Relaxed structures from a DFT study of Mn at the Σ5 (210)[001] symmetric tilt grain boundary in fcc Cu

They can include metastable forms and reference structures, such as a clean host or a free molecule. Learned potentials proposed many of the starting structures, and made any amorphous part.

A periodic cell (Cu179Mn, net moment 4.4 μB), relaxed in r2SCAN with the first 30 atoms held:
180
Lattice="10.727 0 0 3.5757 7.9954 0 0 0 24.6857" pbc="T T T"
Cu 2.682 3.903 0
Cu 6.257 3.903 0
Cu 9.833 3.903 0
Cu 4.47 7.901 0
Cu 8.045 7.901 0
Cu 11.621 7.901 0
Cu 4.47 2.358 1.133
Cu 8.045 2.358 1.133
Cu 11.621 2.358 1.133
Cu 6.257 6.355 1.133
Cu 9.833 6.355 1.133
Cu 13.409 6.355 1.133
Cu 2.682 0.771 1.672
Cu 6.257 0.771 1.672
Cu 9.833 0.771 1.672
Cu 4.47 4.769 1.672
Cu 8.045 4.769 1.672
Cu 11.621 4.769 1.672
Cu 2.682 0.771 23.013
Cu 6.257 0.771 23.013
Cu 9.833 0.771 23.013
Cu 4.47 4.769 23.013
Cu 8.045 4.769 23.013
Cu 11.621 4.769 23.013
Cu 4.47 2.358 23.553
Cu 8.045 2.358 23.553
Cu 11.621 2.358 23.553
Cu 6.257 6.355 23.553
Cu 9.833 6.355 23.553
Cu 13.409 6.355 23.553
Cu 2.682 3.205 2.558
Cu 6.257 3.205 2.559
Cu 9.833 3.205 2.559
Cu 4.47 7.202 2.56
Cu 8.045 7.202 2.56
Cu 11.621 7.202 2.559
Cu 0.893 1.565 3.399
Cu 4.47 1.565 3.399
Cu 8.044 1.566 3.399
Cu 2.682 5.562 3.401
Cu 6.256 5.563 3.401
Cu 9.833 5.563 3.401
Cu 4.469 3.981 4.152
Cu 8.044 3.982 4.151
Cu 11.621 3.981 4.152
Cu 6.256 7.978 4.152
Cu 9.833 7.979 4.151
Cu 13.408 7.979 4.151
Cu 2.681 2.382 4.958
Cu 6.257 2.384 4.961
Cu 9.832 2.383 4.96
Cu 4.468 6.379 4.964
Cu 8.044 6.38 4.963
Cu 11.621 6.379 4.962
Cu 0.891 0.777 5.772
Cu 4.47 0.778 5.772
Cu 8.044 0.778 5.772
Cu 2.682 4.771 5.778
Cu 6.255 4.776 5.778
Cu 9.832 4.773 5.775
Cu 8.044 3.18 6.55
Cu 11.62 3.175 6.549
Cu 9.835 7.173 6.548
Cu 13.406 7.172 6.55
Cu 4.469 3.177 6.551
Cu 6.255 7.175 6.551
Cu 2.68 1.574 7.356
Cu 6.26 1.574 7.36
Cu 9.828 1.574 7.359
Cu 4.465 5.568 7.37
Cu 8.044 5.572 7.365
Cu 11.621 5.562 7.362
Cu 2.679 3.963 8.185
Cu 6.256 3.974 8.175
Cu 9.833 3.97 8.173
Cu 4.46 7.972 8.163
Cu 8.05 7.972 8.163
Cu 11.621 7.965 8.166
Cu 4.473 2.388 8.927
Cu 8.044 2.391 8.93
Cu 11.613 2.388 8.928
Cu 6.251 6.393 8.929
Cu 9.847 6.381 8.923
Cu 13.395 6.376 8.928
Cu 6.273 0.749 9.758
Cu 2.678 0.768 9.753
Cu 9.815 0.75 9.757
Cu 4.465 4.737 9.776
Cu 11.619 4.739 9.781
Cu 8.046 4.762 9.761
Cu 6.28 3.193 10.642
Cu 9.808 3.198 10.649
Cu 4.444 7.179 10.607
Cu 8.063 7.186 10.607
Cu 2.679 3.165 10.688
Cu 11.623 7.177 10.668
Cu 0.846 1.608 11.198
Cu 4.511 1.611 11.198
Cu 8.045 1.591 11.21
Cu 2.682 5.581 11.208
Cu 6.256 5.596 11.201
Cu 9.827 5.6 11.207
Cu 6.242 0.037 12.342
Cu 9.847 0.031 12.342
Mn 2.677 0.081 12.342
Cu 4.491 4.04 12.342
Cu 11.6 4.044 12.342
Cu 8.039 4.051 12.342
Cu 0.847 1.611 13.487
Cu 4.511 1.615 13.487
Cu 8.045 1.594 13.475
Cu 2.682 5.585 13.476
Cu 6.257 5.599 13.484
Cu 9.828 5.603 13.477
Cu 2.679 3.169 13.995
Cu 6.279 3.196 14.042
Cu 9.808 3.201 14.034
Cu 11.623 7.181 14.015
Cu 4.444 7.182 14.076
Cu 8.063 7.19 14.077
Cu 2.678 0.771 14.931
Cu 6.273 0.752 14.927
Cu 9.815 0.753 14.927
Cu 4.465 4.74 14.909
Cu 11.619 4.743 14.903
Cu 8.046 4.765 14.923
Cu 4.473 2.392 15.758
Cu 8.044 2.395 15.755
Cu 11.613 2.392 15.757
Cu 6.251 6.397 15.756
Cu 9.847 6.385 15.761
Cu 13.395 6.38 15.757
Cu 2.678 3.966 16.5
Cu 6.256 3.976 16.509
Cu 9.833 3.972 16.511
Cu 4.46 7.975 16.521
Cu 8.049 7.975 16.521
Cu 11.621 7.968 16.518
Cu 2.68 1.577 17.328
Cu 6.26 1.577 17.324
Cu 9.828 1.577 17.326
Cu 4.465 5.57 17.314
Cu 8.045 5.575 17.32
Cu 11.621 5.564 17.322
Cu 4.468 3.179 18.133
Cu 8.044 3.183 18.135
Cu 11.62 3.178 18.136
Cu 6.255 7.178 18.134
Cu 9.835 7.176 18.137
Cu 13.406 7.174 18.136
Cu 0.891 0.778 18.913
Cu 4.47 0.779 18.912
Cu 8.045 0.778 18.912
Cu 2.683 4.772 18.906
Cu 6.255 4.777 18.907
Cu 9.832 4.774 18.91
Cu 2.681 2.383 19.727
Cu 6.257 2.385 19.724
Cu 9.832 2.383 19.725
Cu 4.468 6.38 19.721
Cu 8.044 6.381 19.722
Cu 11.621 6.379 19.723
Cu 4.47 3.982 20.533
Cu 8.044 3.983 20.534
Cu 11.621 3.982 20.534
Cu 6.257 7.979 20.534
Cu 9.833 7.98 20.534
Cu 13.408 7.979 20.534
Cu 0.894 1.565 21.287
Cu 4.471 1.565 21.286
Cu 8.045 1.565 21.286
Cu 2.682 5.562 21.284
Cu 6.257 5.563 21.284
Cu 9.833 5.563 21.285
Cu 2.682 3.205 22.127
Cu 6.257 3.205 22.126
Cu 9.833 3.205 22.127
Cu 4.47 7.202 22.125
Cu 8.045 7.202 22.126
Cu 11.621 7.202 22.126

A periodic cell (Cu179Mn, net moment 4.3 μB), relaxed in r2SCAN with the first 30 atoms held:
180
Lattice="10.727 0 0 3.5757 7.9954 0 0 0 24.6857" pbc="T T T"
Cu 2.682 3.903 0
Cu 6.257 3.903 0
Cu 9.833 3.903 0
Cu 4.47 7.901 0
Cu 8.045 7.901 0
Cu 11.621 7.901 0
Cu 4.47 2.358 1.133
Cu 8.045 2.358 1.133
Cu 11.621 2.358 1.133
Cu 6.257 6.355 1.133
Cu 9.833 6.355 1.133
Cu 13.409 6.355 1.133
Cu 2.682 0.771 1.672
Cu 6.257 0.771 1.672
Cu 9.833 0.771 1.672
Cu 4.47 4.769 1.672
Cu 8.045 4.769 1.672
Cu 11.621 4.769 1.672
Cu 2.682 0.771 23.013
Cu 6.257 0.771 23.013
Cu 9.833 0.771 23.013
Cu 4.47 4.769 23.013
Cu 8.045 4.769 23.013
Cu 11.621 4.769 23.013
Cu 4.47 2.358 23.553
Cu 8.045 2.358 23.553
Cu 11.621 2.358 23.553
Cu 6.257 6.355 23.553
Cu 9.833 6.355 23.553
Cu 13.409 6.355 23.553
Cu 2.681 3.198 2.56
Cu 6.259 3.198 2.561
Cu 9.833 3.198 2.561
Cu 4.469 7.195 2.56
Cu 8.046 7.195 2.561
Cu 11.621 7.195 2.56
Cu 0.891 1.554 3.4
Cu 4.47 1.556 3.399
Cu 8.046 1.554 3.4
Cu 2.68 5.55 3.4
Cu 6.259 5.551 3.401
Cu 9.833 5.552 3.401
Cu 4.469 3.966 4.153
Cu 8.047 3.965 4.157
Cu 11.618 3.964 4.155
Cu 6.255 7.963 4.15
Cu 9.836 7.963 4.152
Cu 13.407 7.962 4.153
Cu 2.678 2.364 4.96
Cu 6.26 2.363 4.962
Cu 9.832 2.361 4.968
Cu 4.466 6.359 4.962
Cu 8.046 6.361 4.965
Cu 11.621 6.358 4.964
Cu 0.888 0.753 5.776
Cu 4.469 0.754 5.764
Cu 8.048 0.752 5.779
Cu 2.678 4.749 5.778
Cu 6.258 4.748 5.776
Cu 9.833 4.748 5.78
Cu 4.468 3.151 6.548
Cu 6.253 7.144 6.545
Cu 9.837 7.145 6.549
Cu 8.049 3.146 6.56
Cu 11.616 3.148 6.559
Cu 13.406 7.146 6.554
Cu 2.683 1.542 7.35
Cu 6.255 1.54 7.355
Cu 9.83 1.539 7.379
Cu 4.469 5.535 7.363
Cu 8.046 5.53 7.363
Cu 11.617 5.535 7.37
Cu 8.044 7.926 8.145
Cu 2.676 3.934 8.177
Cu 6.26 3.932 8.175
Cu 9.832 3.926 8.201
Cu 4.47 7.937 8.171
Cu 11.618 7.932 8.182
Cu 8.037 2.344 8.944
Cu 11.625 2.348 8.943
Cu 4.469 2.357 8.922
Cu 6.258 6.345 8.919
Cu 9.826 6.341 8.926
Cu 13.412 6.345 8.922
Cu 2.714 0.707 9.73
Cu 6.218 0.697 9.74
Cu 9.834 0.696 9.786
Cu 4.473 4.71 9.764
Cu 8.04 4.713 9.777
Cu 11.617 4.716 9.785
Cu 4.485 7.131 10.639
Cu 8.029 7.151 10.648
Cu 2.681 3.164 10.663
Cu 6.257 3.155 10.665
Cu 11.617 7.121 10.658
Mn 9.83 3.083 10.886
Cu 0.994 1.486 11.193
Cu 7.946 1.477 11.194
Cu 4.463 1.571 11.201
Cu 2.701 5.576 11.201
Cu 6.25 5.568 11.206
Cu 9.814 5.594 11.211
Cu 9.841 0.093 12.324
Cu 4.469 4.049 12.341
Cu 2.71 0.026 12.35
Cu 6.213 0.032 12.35
Cu 7.969 4.115 12.388
Cu 11.691 4.13 12.383
Cu 0.894 1.686 13.448
Cu 8.045 1.676 13.448
Cu 4.464 1.632 13.47
Cu 9.832 5.644 13.477
Cu 2.711 5.669 13.472
Cu 6.224 5.653 13.481
Cu 2.699 3.243 14.038
Cu 6.234 3.231 14.042
Cu 9.832 3.253 13.998
Cu 8.037 7.217 14.047
Cu 11.627 7.242 14.002
Cu 4.467 7.264 14.026
Cu 2.673 0.805 14.902
Cu 6.263 0.795 14.895
Cu 9.83 0.813 14.891
Cu 4.465 4.803 14.923
Cu 8.032 4.798 14.913
Cu 11.634 4.808 14.908
Cu 4.468 2.428 15.748
Cu 8.044 2.434 15.737
Cu 11.618 2.439 15.738
Cu 9.837 6.431 15.747
Cu 13.409 6.441 15.747
Cu 6.247 6.436 15.755
Cu 0.888 0.02 16.502
Cu 4.468 0.014 16.501
Cu 8.047 0.016 16.494
Cu 2.681 4.012 16.508
Cu 6.254 4.011 16.509
Cu 9.833 4.012 16.493
Cu 2.678 1.609 17.311
Cu 6.259 1.606 17.307
Cu 9.831 1.611 17.306
Cu 4.465 5.61 17.32
Cu 8.045 5.608 17.313
Cu 11.622 5.607 17.313
Cu 4.469 3.208 18.128
Cu 8.046 3.209 18.123
Cu 11.618 3.209 18.125
Cu 6.255 7.209 18.13
Cu 9.834 7.208 18.125
Cu 13.406 7.209 18.129
Cu 0.891 0.804 18.903
Cu 4.47 0.804 18.901
Cu 8.045 0.804 18.9
Cu 2.68 4.8 18.906
Cu 6.257 4.802 18.904
Cu 9.833 4.801 18.9
Cu 2.68 2.403 19.717
Cu 6.258 2.403 19.715
Cu 9.832 2.404 19.715
Cu 4.468 6.403 19.721
Cu 8.046 6.403 19.717
Cu 11.62 6.402 19.719
Cu 2.682 0.002 20.53
Cu 6.258 0.001 20.528
Cu 9.832 0 20.531
Cu 4.47 3.998 20.53
Cu 8.046 3.998 20.527
Cu 11.619 3.997 20.529
Cu 0.893 1.576 21.282
Cu 4.47 1.576 21.281
Cu 8.046 1.577 21.281
Cu 2.681 5.574 21.283
Cu 6.258 5.575 21.282
Cu 9.833 5.574 21.281
Cu 2.682 3.211 22.124
Cu 6.258 3.211 22.123
Cu 9.832 3.211 22.124
Cu 4.47 7.209 22.125
Cu 8.046 7.209 22.124
Cu 11.62 7.209 22.125

A periodic cell (Cu179Mn, net moment 4.2 μB), relaxed in r2SCAN with the first 30 atoms held:
180
Lattice="10.727 0 0 3.5757 7.9954 0 0 0 24.6857" pbc="T T T"
Cu 2.682 3.903 0
Cu 6.257 3.903 0
Cu 9.833 3.903 0
Cu 4.47 7.901 0
Cu 8.045 7.901 0
Cu 11.621 7.901 0
Cu 4.47 2.358 1.133
Cu 8.045 2.358 1.133
Cu 11.621 2.358 1.133
Cu 6.257 6.355 1.133
Cu 9.833 6.355 1.133
Cu 13.409 6.355 1.133
Cu 2.682 0.771 1.672
Cu 6.257 0.771 1.672
Cu 9.833 0.771 1.672
Cu 4.47 4.769 1.672
Cu 8.045 4.769 1.672
Cu 11.621 4.769 1.672
Cu 2.682 0.771 23.013
Cu 6.257 0.771 23.013
Cu 9.833 0.771 23.013
Cu 4.47 4.769 23.013
Cu 8.045 4.769 23.013
Cu 11.621 4.769 23.013
Cu 4.47 2.358 23.553
Cu 8.045 2.358 23.553
Cu 11.621 2.358 23.553
Cu 6.257 6.355 23.553
Cu 9.833 6.355 23.553
Cu 13.409 6.355 23.553
Cu 2.682 3.206 2.557
Cu 6.257 3.206 2.56
Cu 9.833 3.205 2.559
Cu 4.469 7.202 2.561
Cu 8.045 7.202 2.561
Cu 11.621 7.202 2.559
Cu 0.893 1.565 3.401
Cu 4.47 1.565 3.4
Cu 8.044 1.566 3.4
Cu 2.684 5.562 3.402
Cu 6.255 5.564 3.403
Cu 9.832 5.563 3.4
Cu 4.468 3.981 4.155
Cu 8.043 3.984 4.152
Cu 11.621 3.981 4.153
Cu 6.256 7.979 4.156
Cu 9.834 7.979 4.152
Cu 13.407 7.979 4.153
Cu 2.681 2.384 4.956
Cu 6.257 2.384 4.962
Cu 9.831 2.384 4.961
Cu 4.467 6.38 4.968
Cu 8.044 6.382 4.965
Cu 11.621 6.377 4.959
Cu 0.888 0.778 5.776
Cu 4.472 0.778 5.775
Cu 8.045 0.779 5.774
Cu 2.679 4.77 5.782
Cu 6.255 4.777 5.779
Cu 9.834 4.774 5.774
Cu 8.044 3.18 6.55
Cu 9.843 7.172 6.547
Cu 4.47 3.178 6.554
Cu 11.618 3.177 6.554
Cu 6.253 7.179 6.559
Cu 13.399 7.17 6.55
Cu 2.681 1.578 7.356
Cu 6.26 1.574 7.362
Cu 9.826 1.576 7.364
Cu 4.46 5.564 7.373
Cu 8.049 5.577 7.361
Cu 11.622 5.568 7.37
Cu 2.68 3.962 8.192
Cu 6.264 3.977 8.171
Cu 9.824 3.983 8.17
Cu 4.448 7.962 8.17
Cu 8.062 7.965 8.169
Cu 11.62 7.974 8.176
Cu 4.489 2.41 8.939
Cu 8.043 2.402 8.933
Cu 11.597 2.401 8.936
Cu 6.254 6.37 8.923
Cu 9.839 6.392 8.94
Cu 13.4 6.386 8.941
Mn 2.682 0.754 9.819
Cu 6.26 0.768 9.771
Cu 9.822 0.76 9.774
Cu 4.462 4.765 9.792
Cu 8.05 4.779 9.775
Cu 11.617 4.751 9.772
Cu 9.81 3.21 10.648
Cu 2.678 3.205 10.701
Cu 6.278 3.235 10.655
Cu 4.425 7.185 10.705
Cu 8.09 7.193 10.704
Cu 11.614 7.201 10.658
Cu 0.833 1.634 11.241
Cu 4.53 1.646 11.241
Cu 8.037 1.616 11.213
Cu 2.646 5.604 11.222
Cu 6.261 5.649 11.21
Cu 9.857 5.595 11.221
Cu 4.475 4.072 12.346
Cu 8.045 4.061 12.345
Cu 2.682 0.06 12.38
Cu 6.274 0.054 12.361
Cu 9.81 0.057 12.361
Cu 11.608 4.042 12.357
Cu 0.897 1.592 13.501
Cu 4.462 1.593 13.499
Cu 8.043 1.603 13.482
Cu 2.677 5.596 13.486
Cu 6.258 5.594 13.479
Cu 9.831 5.596 13.485
Cu 2.682 3.187 14.023
Cu 6.253 3.185 14.017
Cu 9.83 3.183 14.025
Cu 4.465 7.18 14.028
Cu 8.047 7.181 14.03
Cu 11.618 7.184 14.035
Cu 2.68 0.752 14.931
Cu 6.258 0.756 14.918
Cu 9.827 0.753 14.918
Cu 4.468 4.75 14.912
Cu 8.043 4.748 14.912
Cu 11.618 4.748 14.915
Cu 4.469 2.394 15.76
Cu 8.042 2.392 15.754
Cu 11.618 2.393 15.761
Cu 6.255 6.388 15.751
Cu 9.832 6.389 15.755
Cu 13.406 6.388 15.755
Cu 2.681 3.972 16.507
Cu 6.256 3.972 16.506
Cu 9.829 3.973 16.507
Cu 4.465 7.969 16.51
Cu 8.046 7.97 16.509
Cu 11.619 7.97 16.512
Cu 2.681 1.575 17.324
Cu 6.256 1.574 17.321
Cu 9.83 1.575 17.32
Cu 4.468 5.571 17.318
Cu 8.044 5.572 17.317
Cu 11.619 5.571 17.319
Cu 4.469 3.18 18.135
Cu 8.043 3.179 18.133
Cu 11.619 3.18 18.134
Cu 6.256 7.177 18.131
Cu 9.832 7.176 18.134
Cu 13.407 7.176 18.133
Cu 0.892 0.778 18.908
Cu 4.469 0.777 18.908
Cu 8.044 0.777 18.909
Cu 2.681 4.775 18.907
Cu 6.257 4.775 18.906
Cu 9.831 4.775 18.907
Cu 2.681 2.384 19.723
Cu 6.257 2.383 19.722
Cu 9.832 2.383 19.722
Cu 4.47 6.38 19.721
Cu 8.044 6.38 19.721
Cu 11.62 6.38 19.722
Cu 4.47 3.982 20.532
Cu 8.045 3.982 20.532
Cu 11.62 3.982 20.533
Cu 6.257 7.98 20.532
Cu 9.833 7.979 20.532
Cu 13.408 7.979 20.532
Cu 0.894 1.565 21.285
Cu 4.47 1.565 21.285
Cu 8.045 1.564 21.285
Cu 2.682 5.562 21.284
Cu 6.258 5.563 21.284
Cu 9.833 5.562 21.285
Cu 2.682 3.205 22.126
Cu 6.258 3.205 22.125
Cu 9.833 3.204 22.125
Cu 4.47 7.202 22.125
Cu 8.045 7.202 22.125
Cu 11.621 7.202 22.125

A periodic cell (Cu179Mn, net moment 4.2 μB), relaxed in r2SCAN with the first 30 atoms held:
180
Lattice="10.727 0 0 3.5757 7.9954 0 0 0 24.6857" pbc="T T T"
Cu 2.682 3.903 0
Cu 6.257 3.903 0
Cu 9.833 3.903 0
Cu 4.47 7.901 0
Cu 8.045 7.901 0
Cu 11.621 7.901 0
Cu 4.47 2.358 1.133
Cu 8.045 2.358 1.133
Cu 11.621 2.358 1.133
Cu 6.257 6.355 1.133
Cu 9.833 6.355 1.133
Cu 13.409 6.355 1.133
Cu 2.682 0.771 1.672
Cu 6.257 0.771 1.672
Cu 9.833 0.771 1.672
Cu 4.47 4.769 1.672
Cu 8.045 4.769 1.672
Cu 11.621 4.769 1.672
Cu 2.682 0.771 23.013
Cu 6.257 0.771 23.013
Cu 9.833 0.771 23.013
Cu 4.47 4.769 23.013
Cu 8.045 4.769 23.013
Cu 11.621 4.769 23.013
Cu 4.47 2.358 23.553
Cu 8.045 2.358 23.553
Cu 11.621 2.358 23.553
Cu 6.257 6.355 23.553
Cu 9.833 6.355 23.553
Cu 13.409 6.355 23.553
Cu 2.684 3.203 2.559
Cu 6.257 3.203 2.559
Cu 9.831 3.202 2.559
Cu 4.469 7.202 2.561
Cu 8.043 7.2 2.558
Cu 11.623 7.198 2.56
Cu 0.893 1.563 3.403
Cu 4.471 1.562 3.4
Cu 8.043 1.56 3.4
Cu 2.684 5.561 3.401
Cu 6.256 5.563 3.401
Cu 9.831 5.56 3.4
Cu 11.62 3.981 4.141
Cu 9.833 7.97 4.148
Cu 4.472 3.979 4.152
Cu 8.041 3.977 4.151
Cu 6.257 7.978 4.156
Cu 13.408 7.975 4.158
Cu 2.687 2.38 4.959
Cu 6.258 2.377 4.963
Cu 9.825 2.378 4.96
Cu 4.471 6.379 4.966
Cu 8.044 6.374 4.963
Cu 11.619 6.371 4.966
Cu 0.89 0.776 5.785
Cu 4.483 0.767 5.771
Cu 8.031 0.764 5.773
Cu 2.685 4.772 5.773
Cu 6.258 4.769 5.778
Cu 9.826 4.77 5.772
Cu 11.619 3.182 6.528
Cu 4.476 3.169 6.552
Cu 8.038 3.171 6.554
Cu 6.261 7.173 6.551
Cu 9.832 7.165 6.559
Cu 13.403 7.163 6.556
Cu 2.702 1.561 7.352
Cu 6.256 1.567 7.376
Cu 9.809 1.557 7.353
Cu 4.481 5.563 7.363
Cu 8.035 5.572 7.367
Cu 11.616 5.559 7.374
Cu 2.702 3.989 8.17
Cu 6.258 3.964 8.186
Cu 9.808 3.989 8.17
Cu 4.471 7.942 8.175
Cu 8.046 7.965 8.184
Cu 11.615 7.959 8.187
Cu 4.459 2.388 8.942
Cu 8.053 2.386 8.943
Mn 11.618 2.39 8.947
Cu 6.262 6.379 8.939
Cu 9.825 6.39 8.945
Cu 13.408 6.385 8.938
Cu 2.695 0.732 9.794
Cu 9.816 0.73 9.797
Cu 6.254 0.755 9.782
Cu 8.042 4.749 9.784
Cu 4.469 4.751 9.783
Cu 11.617 4.784 9.789
Cu 2.686 3.193 10.7
Cu 6.254 3.19 10.666
Cu 9.826 3.187 10.7
Cu 4.473 7.18 10.666
Cu 8.051 7.181 10.68
Cu 11.605 7.189 10.69
Cu 4.472 1.601 11.218
Cu 8.035 1.606 11.22
Cu 2.684 5.607 11.216
Cu 6.258 5.598 11.216
Cu 9.823 5.592 11.221
Cu 0.894 1.568 11.253
Cu 2.687 0.051 12.358
Cu 6.252 0.056 12.353
Cu 9.826 0.052 12.357
Cu 11.621 4.05 12.352
Cu 4.478 4.062 12.355
Cu 8.029 4.057 12.358
Cu 0.892 1.612 13.511
Cu 4.47 1.611 13.483
Cu 8.04 1.608 13.485
Cu 2.68 5.606 13.482
Cu 6.255 5.613 13.484
Cu 9.831 5.604 13.484
Cu 2.685 3.198 14.025
Cu 6.255 3.198 14.032
Cu 9.826 3.196 14.026
Cu 4.466 7.196 14.025
Cu 8.047 7.195 14.028
Cu 11.616 7.192 14.025
Cu 2.685 0.763 14.917
Cu 6.255 0.762 14.915
Cu 9.826 0.761 14.917
Cu 4.469 4.763 14.915
Cu 8.041 4.761 14.915
Cu 11.62 4.757 14.911
Cu 4.468 2.401 15.756
Cu 8.042 2.401 15.756
Cu 11.619 2.405 15.765
Cu 6.255 6.399 15.755
Cu 9.831 6.397 15.754
Cu 13.406 6.397 15.753
Cu 2.682 3.981 16.508
Cu 6.255 3.981 16.51
Cu 9.83 3.981 16.507
Cu 4.468 7.979 16.507
Cu 8.045 7.977 16.509
Cu 11.618 7.977 16.508
Cu 2.682 1.581 17.32
Cu 6.256 1.581 17.319
Cu 9.831 1.581 17.319
Cu 4.468 5.579 17.318
Cu 8.044 5.579 17.319
Cu 11.62 5.577 17.317
Cu 4.469 3.185 18.134
Cu 8.044 3.185 18.134
Cu 11.62 3.186 18.135
Cu 6.257 7.183 18.133
Cu 9.832 7.182 18.133
Cu 13.407 7.182 18.132
Cu 0.893 0.783 18.907
Cu 4.469 0.782 18.908
Cu 8.044 0.782 18.907
Cu 2.682 4.781 18.907
Cu 6.257 4.781 18.908
Cu 9.832 4.78 18.907
Cu 2.681 2.387 19.722
Cu 6.257 2.387 19.722
Cu 9.832 2.387 19.722
Cu 4.469 6.385 19.721
Cu 8.045 6.385 19.722
Cu 11.62 6.384 19.721
Cu 4.469 3.985 20.532
Cu 8.045 3.985 20.533
Cu 11.621 3.985 20.533
Cu 6.257 7.983 20.532
Cu 9.833 7.983 20.532
Cu 13.408 7.983 20.532
Cu 0.894 1.567 21.285
Cu 4.47 1.567 21.285
Cu 8.046 1.567 21.284
Cu 2.682 5.565 21.284
Cu 6.258 5.565 21.284
Cu 9.833 5.565 21.284
Cu 2.682 3.206 22.126
Cu 6.258 3.206 22.125
Cu 9.833 3.206 22.126
Cu 4.47 7.204 22.125
Cu 8.045 7.203 22.125
Cu 11.621 7.203 22.125
